Relaxed structures: amorphous Fe83P10B7

A learned potential made each cell by melting and quenching, and DFT then relaxed it at 0 K.

A cell of the glass, with its volume free (B7Fe86P11), relaxed in r2SCAN:
104
Lattice="10.6392 0 0 0 10.6392 0 0 0 10.6392" pbc="T T T"
B 2.458 2.376 0.101
Fe 10.161 4.514 0.161
Fe 5.493 4.86 0.232
Fe 2.404 9.281 0.207
Fe 9.055 10.29 0.199
Fe 1.084 0.82 0.474
Fe 0.405 7.416 0.547
Fe 7.986 3.58 0.585
Fe 3.932 0.678 0.75
P 1.843 5.736 1.002
P 7.91 1.267 1.348
Fe 5.907 2.341 1.264
Fe 6.013 7.378 1.314
Fe 8.598 8.185 1.338
Fe 6.618 9.956 1.42
Fe 9.936 2.156 1.486
Fe 1.313 3.446 1.507
Fe 3.708 3.067 1.614
P 9.331 5.953 1.683
Fe 0.43 9.552 1.823
Fe 4.068 5.724 1.949
Fe 4.273 8.873 1.954
Fe 6.957 5.306 2.151
Fe 2.244 7.698 2.425
P 2.541 10.25 2.511
Fe 9.123 10.258 2.877
Fe 0.923 1.347 3.014
Fe 7.559 3.088 3.026
Fe 9.826 4.095 2.969
Fe 10.4 7.52 3.066
Fe 4.477 0.992 3.152
Fe 1.458 5.25 3.241
Fe 6.954 0.762 3.436
Fe 5.188 3.878 3.37
Fe 7.623 8.423 3.527
P 5.692 9.498 3.568
Fe 8.552 6.134 3.773
Fe 2.803 3.345 3.92
Fe 5.57 6.863 3.888
Fe 9.192 1.769 4.132
Fe 0.983 9.39 4.144
P 3.54 5.702 4.191
Fe 3.607 9.115 4.466
Fe 2.493 0.724 4.813
Fe 0.567 3.14 4.825
Fe 6.935 4.812 4.772
Fe 1.636 7.215 4.889
Fe 10.448 5.538 5.035
Fe 6.54 2.436 5.2
B 7.477 7.072 5.218
Fe 9.49 8.043 5.242
P 4.21 2.143 5.323
Fe 8.529 10.35 5.337
Fe 0.165 0.56 5.363
Fe 5.476 0.227 5.514
Fe 8.885 3.512 5.723
Fe 6.199 8.631 5.662
Fe 2.095 5.004 5.838
Fe 3.943 7.117 5.947
Fe 4.507 4.344 5.985
Fe 6.053 6.211 6.413
Fe 8.562 5.789 6.509
Fe 2.011 9.112 6.468
Fe 2.066 2.478 6.582
B 4.346 9.088 6.576
B 7.195 10.212 6.691
Fe 3.567 0.344 6.935
P 6.775 4.014 7.032
Fe 0.233 7.019 7.033
Fe 10.345 9.496 7.038
B 1.429 0.491 7.053
Fe 7.558 1.688 7.345
Fe 10.177 1.861 7.252
Fe 0.242 4.435 7.266
Fe 7.953 8.129 7.259
Fe 5.133 2.219 7.54
Fe 2.684 6.499 7.845
P 2.566 4.143 8.034
Fe 5.833 9.93 7.961
Fe 5.261 7.622 8.12
Fe 8.482 10.367 8.343
Fe 8.857 3.876 8.441
Fe 4.775 5.015 8.473
Fe 7.047 5.847 8.547
Fe 3.376 9.017 8.496
P 9.381 6.151 8.646
Fe 0.297 0.106 8.932
Fe 2.389 1.381 8.859
Fe 1.232 8.282 8.911
P 4.417 0.451 9.139
Fe 6.661 3.275 9.273
Fe 0.953 5.746 9.334
Fe 9.53 8.326 9.318
Fe 0.699 2.934 9.48
Fe 9.07 1.827 9.683
Fe 7.201 8.6 9.812
Fe 6.652 0.78 9.916
Fe 4.417 2.637 9.874
B 5.824 6.833 9.96
Fe 2.881 4.4 10.226
Fe 4.968 9.124 10.316
Fe 3.623 6.991 10.363
B 0.307 9.421 10.463
Fe 7.915 6.159 10.61

A cell of the glass, with its volume free (B7Fe81P9), relaxed in r2SCAN:
97
Lattice="10.3813 0 0 0 10.3813 0 0 0 10.3813" pbc="T T T"
Fe 6.31 4.734 0.078
P 9.052 9.752 0.056
Fe 1.744 6.676 0.33
Fe 0.48 4.786 0.624
Fe 6.741 10.174 0.63
Fe 4.097 5.541 0.806
P 2.202 1.449 0.922
Fe 6.594 2.403 0.9
P 7.789 6.444 1.023
Fe 5.864 7.54 0.959
Fe 8.664 1.302 1.192
Fe 8.575 4.064 1.18
Fe 0.233 2.504 1.392
Fe 3.453 7.88 1.435
Fe 2.45 3.828 1.577
Fe 4.643 1.123 1.65
Fe 0.368 0.004 1.761
P 4.843 3.521 1.81
Fe 8.222 8.626 1.894
Fe 2.823 10.056 2.18
Fe 9.813 6.465 2.311
Fe 1.111 8.192 2.26
Fe 6.515 4.795 2.622
Fe 2.259 5.955 2.714
Fe 5.339 9.215 2.665
Fe 4.825 6.608 2.93
Fe 7.063 0.566 2.999
Fe 8.155 2.882 3.094
Fe 0.086 4.15 3.102
B 8.56 4.964 3.246
Fe 1.92 2.033 3.358
Fe 7.462 6.819 3.57
Fe 9.806 1.125 3.659
Fe 4.072 4.438 3.662
Fe 5.631 2.412 3.761
Fe 3.268 8.301 3.846
B 7.25 8.911 3.847
Fe 9.573 8.643 3.877
Fe 3.906 0.602 4.215
Fe 1.212 7.122 4.446
Fe 1.422 9.885 4.362
B 5.787 5.617 4.527
B 8.106 10.172 4.705
Fe 1.653 4.437 4.819
Fe 5.598 7.799 4.802
Fe 7.557 4.393 5.042
Fe 9.456 6.049 4.96
Fe 7.713 1.747 5.109
Fe 9.879 2.983 5.241
Fe 3.701 6.191 5.188
Fe 5.928 10.078 5.224
Fe 3.445 2.83 5.308
Fe 1.469 1.563 5.749
Fe 8.131 8.346 5.788
Fe 9.822 10.371 5.811
Fe 5.419 4.194 6.162
P 0.199 8.197 6.218
Fe 5.535 1.788 6.291
Fe 6.74 6.399 6.347
Fe 2.778 8.228 6.258
Fe 3.486 0.395 6.644
Fe 1.269 6.085 6.646
P 3.218 4.779 6.848
Fe 7.627 0.196 6.959
Fe 9.462 4.586 7.016
Fe 7.8 2.734 7.218
Fe 1.287 3.569 7.235
Fe 5.168 8.323 7.165
Fe 9.954 1.64 7.49
Fe 1.308 10.003 7.512
Fe 9.156 6.909 7.701
Fe 3.625 2.726 7.77
B 1.761 1.602 7.922
P 7.315 8.504 7.883
Fe 7.212 4.799 7.975
Fe 5.512 0.195 8.184
Fe 9.491 9.348 8.196
P 3.316 9.153 8.349
Fe 1.305 7.707 8.423
Fe 4.891 5.035 8.502
Fe 5.939 2.685 8.678
P 0.421 5.465 8.779
Fe 2.619 5.021 9.141
Fe 7.926 1.129 9.205
Fe 6.475 6.852 9.157
Fe 3.183 0.819 9.321
Fe 9.65 3.156 9.317
Fe 3.913 7.23 9.367
Fe 1.632 2.911 9.569
B 7.664 3.4 9.623
Fe 0.363 0.829 9.704
Fe 8.752 5.441 9.662
B 5.376 1.131 10.032
Fe 4.105 3.004 10.15
Fe 9.871 7.57 10.341
Fe 1.875 9.204 10.322
Fe 4.576 9.453 10.372

A cell of the glass, with its volume free (B7Fe85P11), relaxed in r2SCAN:
103
Lattice="10.5911 0 0 0 10.5911 0 0 0 10.5911" pbc="T T T"
Fe 3.577 3.682 0.292
P 5.818 3.945 0.287
Fe 0.378 10.345 0.413
Fe 6.534 10.409 0.362
Fe 6.233 6.278 0.484
Fe 2.352 8.657 0.531
Fe 0.191 2.183 0.941
B 8.741 2.957 0.851
Fe 2.622 1.488 0.981
Fe 5.181 1.775 1.222
Fe 0.954 6.573 1.169
Fe 8.735 9.379 1.158
Fe 9.828 4.676 1.344
Fe 8.591 6.834 1.418
Fe 4.367 7.199 1.809
Fe 6.603 8.663 1.913
Fe 4.117 9.92 1.919
Fe 7.362 4.101 2.04
Fe 7.678 1.365 2.093
Fe 2.839 5.433 2.115
P 0.205 8.604 2.081
Fe 5.036 4.766 2.227
B 3.763 3.133 2.325
Fe 1.704 3.483 2.342
Fe 1.799 10.197 2.635
Fe 9.889 0.143 2.846
Fe 9.539 2.853 2.904
Fe 6.601 6.662 3.083
Fe 2.458 7.915 3.143
P 0.995 1.587 3.201
Fe 3.34 1.447 3.389
P 0.129 4.688 3.442
Fe 8.667 8.585 3.45
Fe 5.66 2.607 3.519
Fe 10.396 6.886 3.546
P 4.891 8.493 3.506
Fe 5.605 0.219 3.608
Fe 8.54 5.438 3.696
Fe 7.896 0.237 4.298
P 6.182 4.793 4.254
Fe 1.819 5.844 4.331
Fe 4.246 6.374 4.26
Fe 3.732 3.994 4.462
Fe 0.805 8.825 4.643
Fe 7.927 3.097 4.668
Fe 3.422 9.754 4.75
Fe 9.932 1.645 4.854
Fe 1.31 3.211 4.894
Fe 6.615 8.337 4.914
B 6.365 1.546 5.231
Fe 1.639 0.648 5.329
Fe 4.244 1.606 5.608
Fe 8.986 7.47 5.583
Fe 9.879 4.616 5.692
Fe 6.092 3.44 6.022
Fe 7.558 5.582 6.01
Fe 2.766 7.657 6.004
Fe 10.17 10.282 6.116
Fe 5.922 10.325 6.224
P 8.076 9.626 6.324
Fe 0.523 6.736 6.391
Fe 8.052 1.434 6.54
Fe 2.495 5.185 6.477
Fe 5.026 5.721 6.476
P 4.766 8.356 6.702
Fe 2.204 2.56 6.987
P 4.184 3.508 7.015
Fe 10.362 2.288 7.092
Fe 3.405 10.562 7.247
Fe 1.23 9.078 7.302
B 1.258 0.686 7.384
Fe 6.989 7.953 7.354
Fe 8.115 3.737 7.622
Fe 5.928 1.766 7.666
Fe 0.581 4.455 7.936
Fe 9.223 6.18 7.92
Fe 9.445 8.582 7.947
P 7.058 5.94 8.384
B 8.656 1.861 8.484
Fe 7.626 10.568 8.54
Fe 10.184 0.375 8.619
Fe 5.048 6.923 8.633
Fe 5.48 9.61 8.564
Fe 5.559 4.303 8.7
Fe 3.047 4.536 8.698
Fe 3.212 8.43 8.738
Fe 1.481 6.671 8.824
Fe 3.896 2.05 9.048
Fe 1.417 2.259 9.299
Fe 1.917 10.478 9.256
B 5.72 0.959 9.53
Fe 9.739 3.264 9.555
B 9.064 9.644 9.767
Fe 7.147 2.402 9.934
Fe 7.508 8.093 9.857
P 10.156 5.769 9.968
Fe 10.428 8.108 10.116
Fe 7.989 4.841 10.19
Fe 4.03 10.567 10.2
Fe 3.481 6.238 10.396
Fe 8.921 0.999 10.575
Fe 1.368 4.433 10.562
Fe 5.024 8.393 10.56

A cell of the glass, with its volume free (B7Fe81P9), relaxed in r2SCAN:
97
Lattice="10.3651 0 0 0 10.3651 0 0 0 10.3651" pbc="T T T"
Fe 7.215 9.253 0.087
B 4.45 1.603 0.399
Fe 9.103 7.517 0.385
Fe 0.361 5.708 0.455
Fe 1.241 8.738 0.698
Fe 6.424 2.707 0.756
Fe 0.446 1.165 0.946
Fe 4.049 3.661 1.105
Fe 7.001 6.791 1.185
Fe 1.603 3.635 1.314
Fe 2.603 6.062 1.417
P 5.349 8.292 1.381
Fe 5.407 0.139 1.699
Fe 7.935 0.805 1.675
Fe 9.439 3.193 1.663
Fe 2.929 1.45 1.871
Fe 6.83 4.585 1.997
Fe 3.192 8.552 2.184
Fe 9.592 9.395 2.154
Fe 4.847 6.203 2.346
Fe 9.069 5.493 2.363
B 8.702 7.453 2.37
Fe 5.114 2.198 2.738
Fe 0.713 7.454 2.715
Fe 7.282 8.877 2.77
Fe 1.498 10.168 2.934
Fe 7.512 2.651 3.215
Fe 1.107 2.436 3.271
Fe 0.889 4.973 3.312
Fe 3.237 4.024 3.367
P 3.994 0.127 3.525
Fe 7.056 6.547 3.622
Fe 9.563 0.99 3.717
P 5.482 4.352 3.761
Fe 2.944 6.511 3.808
Fe 5.074 8.482 3.798
Fe 6.648 0.421 3.929
P 9.466 3.54 4.015
Fe 9.112 7.582 4.315
Fe 2.996 1.817 4.571
B 1.146 0.877 4.726
Fe 7.453 4.444 4.867
Fe 2.789 8.778 4.885
Fe 5.123 6.313 5.013
Fe 0.435 9.244 4.95
Fe 5.708 2.344 5.072
Fe 1.038 6.786 5.169
Fe 8.62 9.818 5.448
Fe 6.741 8.428 5.517
Fe 0.469 2.657 5.63
Fe 8.301 2.04 5.66
Fe 2.205 4.543 5.684
Fe 9.72 5.101 5.72
Fe 4.629 10.29 5.788
B 10.225 0.746 5.949
P 7.692 6.402 5.948
B 4.694 8.185 5.953
P 6.771 0.321 6.207
Fe 4.735 4.22 6.312
Fe 3.233 6.715 6.368
B 6.862 3.462 6.457
P 3.913 2.056 6.59
Fe 9.649 7.465 6.649
Fe 2.022 0.491 6.661
Fe 1.55 8.326 7.073
Fe 6.038 1.983 7.449
P 0.286 3.936 7.443
Fe 5.788 6.948 7.389
Fe 10.049 9.709 7.439
Fe 3.72 8.81 7.701
Fe 2.372 3.18 7.777
Fe 8.508 3.233 7.814
Fe 1.325 5.893 7.757
Fe 5.96 9.552 8.045
Fe 8.084 0.601 8.088
Fe 0.121 1.588 8.126
Fe 6.485 4.572 8.155
Fe 4.002 5.543 8.194
Fe 8.132 8.331 8.313
Fe 3.947 0.778 8.422
Fe 9.233 5.711 8.387
Fe 0.24 7.768 8.977
Fe 1.655 9.99 9.016
B 6.989 2.736 9.147
Fe 4.672 3.095 9.142
P 7.238 6.505 9.335
Fe 2.668 7.354 9.464
Fe 5.203 7.681 9.576
Fe 6.104 0.888 9.738
Fe 0.173 3.505 9.691
Fe 2.548 4.637 9.753
Fe 2.43 2.017 9.926
Fe 9.572 9.912 9.891
Fe 8.673 1.892 10.052
Fe 8.096 4.475 10.214
Fe 5.328 5.305 10.285
Fe 3.789 9.762 10.356
